Relaxed crystal structures

MgSnN2 (P4/mmm), relaxed in r2SCAN:
{"group": "P4/mmm", "cell": {"a": 3.208, "c": 4.292}, "sites": [["Sn", "1a", 0, 0, 0], ["Mg", "1d", 0.5, 0.5, 0.5], ["N", "1c", 0.5, 0.5, 0], ["N", "1b", 0, 0, 0.5]]}

CaZn2N2 (Ibca), relaxed in r2SCAN:
{"group": "Ibca", "cell": {"a": 9.957, "b": 10.443, "c": 10.605}, "sites": [["Ca", "16f", 0.3918, 0.1354, 0.4016], ["Zn", "16f", 0.3959, 0.3737, 0.1855], ["Zn", "16f", 0.1629, 0.3686, 0.3871], ["N", "8b", 0.25, 0.25, 0.25], ["N", "8c", 0.9786, 0, 0.25], ["N", "8d", 0.25, 1.0061, 0], ["N", "8e", 0, 0.25, 0.9359]]}

CaZn2N2 (P63/mmc), relaxed in r2SCAN:
{"group": "P6_3/mmc", "cell": {"a": 3.42, "c": 12.163}, "sites": [["Ca", "2b", 0, 0, 0.25], ["Zn", "4f", "1/3", "2/3", 0.9315], ["N", "4f", "1/3", "2/3", 0.1175]]}
